Relaxed point defects in Zr4GeN2 (Cmcm)

Each is one defect in a periodic cell, named by the atoms that it adds and removes. Nearby atoms may have rearranged, and its site needn't be the most stable one. Unless it was free, the lattice is the bulk crystal's, which may come from another functional.

One interstitial H atom (Ge6HN12Zr24), relaxed in r2SCAN with the lattice free:
43
Lattice="5.196 -5.5033 0 5.196 5.5033 0 10.392 0 11.4634" pbc="T T T"
N 5.203 -1.444 0.692
N 8.656 -1.444 0.692
N 6.93 4.057 0.69
Zr 6.93 -2.905 1.166
Zr 5.197 2.619 1.184
Zr 8.663 2.619 1.184
Ge 8.658 -4.274 2.837
H 6.93 -1.78 2.837
Zr 5.174 -0.802 2.837
Zr 8.685 -0.802 2.837
Zr 12.126 -0.81 2.837
Ge 6.93 1.236 2.837
Ge 10.398 1.23 2.837
Zr 6.93 -2.905 4.508
Zr 10.393 -2.885 4.49
Zr 8.663 2.619 4.49
N 8.656 -1.444 4.982
N 12.126 -1.446 4.985
N 10.399 4.059 4.982
Zr 6.93 0.026 5.728
Zr 10.392 0.02 5.697
Zr 13.859 0.02 5.697
N 10.391 -4.024 6.422
N 8.665 1.479 6.422
N 12.126 1.471 6.435
Zr 12.126 -2.586 6.918
Zr 10.393 2.915 6.918
Zr 13.858 2.915 6.918
Ge 10.391 -1.197 8.569
Ge 13.86 -1.197 8.569
Zr 8.661 0.847 8.569
Zr 12.126 0.84 8.569
Zr 15.591 0.847 8.569
Ge 12.126 4.309 8.569
Zr 12.126 -2.586 10.219
Zr 15.589 -2.588 10.22
Zr 13.858 2.915 10.22
N 13.861 -4.024 10.716
N 12.126 1.471 10.703
N 15.587 1.479 10.716
Zr 10.392 0.02 11.44
Zr 13.859 0.02 11.44
Zr 17.322 0.026 11.41

One N vacancy (Ge10N19Zr40), relaxed in r2SCAN:
69
Lattice="-8.6557 -5.4908 0 17.3114 0 0 0 0 11.4669" pbc="T T T"
Zr 8.656 -5.471 0.004
N -1.726 -1.453 0.724
N 1.726 -1.453 0.724
N 5.142 -1.458 0.717
N 12.169 -1.458 0.717
Zr -3.445 -2.895 1.229
Zr 0 -2.922 1.219
Zr 3.445 -2.895 1.229
Zr 6.805 -2.941 1.217
Zr 10.506 -2.941 1.217
Ge 8.656 -4.216 2.809
Zr 8.656 -0.888 2.85
Ge -5.178 -4.311 2.88
Ge -1.72 -4.305 2.859
Ge 1.72 -4.305 2.859
Ge 5.178 -4.311 2.88
Zr 1.717 -0.823 2.88
Zr 5.206 -0.838 2.865
Zr 12.105 -0.838 2.865
Zr 15.594 -0.823 2.88
Zr -3.459 -2.907 4.518
Zr 0 -2.909 4.511
Zr 3.459 -2.907 4.518
Zr 6.916 -2.925 4.527
Zr 10.395 -2.925 4.527
N -1.725 -1.467 5.019
N 1.725 -1.467 5.019
N 5.192 -1.471 5.009
N 8.656 -1.478 4.998
N 12.12 -1.471 5.009
Zr 3.464 -0.007 5.744
Zr 6.926 -0.011 5.713
Zr 10.385 -0.011 5.713
Zr 13.847 -0.007 5.744
Zr 0 -0.009 5.764
N -3.454 -4.033 6.452
N 0 -4.037 6.452
N 3.454 -4.033 6.452
N 6.926 -4.029 6.463
N 10.386 -4.029 6.463
Zr -1.727 -2.595 6.951
Zr 1.727 -2.595 6.951
Zr 5.193 -2.588 6.952
Zr 8.656 -2.584 6.963
Zr 12.119 -2.588 6.952
Zr -3.466 -4.655 8.594
Zr 0 -4.668 8.612
Zr 3.466 -4.655 8.594
Zr -6.93 -4.648 8.614
Zr 6.93 -4.648 8.614
Ge 0 -1.201 8.592
Ge 3.455 -1.201 8.591
Ge 6.925 -1.201 8.608
Ge 10.387 -1.201 8.608
Ge 13.856 -1.201 8.591
Zr -1.721 -2.577 10.247
Zr 1.721 -2.577 10.247
Zr 5.191 -2.571 10.245
Zr 12.121 -2.571 10.245
Zr 8.656 -2.581 10.297
N -3.457 -4.015 10.744
N 3.457 -4.015 10.744
N 0 -4.045 10.756
N 6.908 -4.036 10.753
N 10.403 -4.036 10.753
Zr -1.816 -5.441 11.449
Zr 1.816 -5.441 11.449
Zr -5.19 -5.486 11.465
Zr 5.19 -5.486 11.465
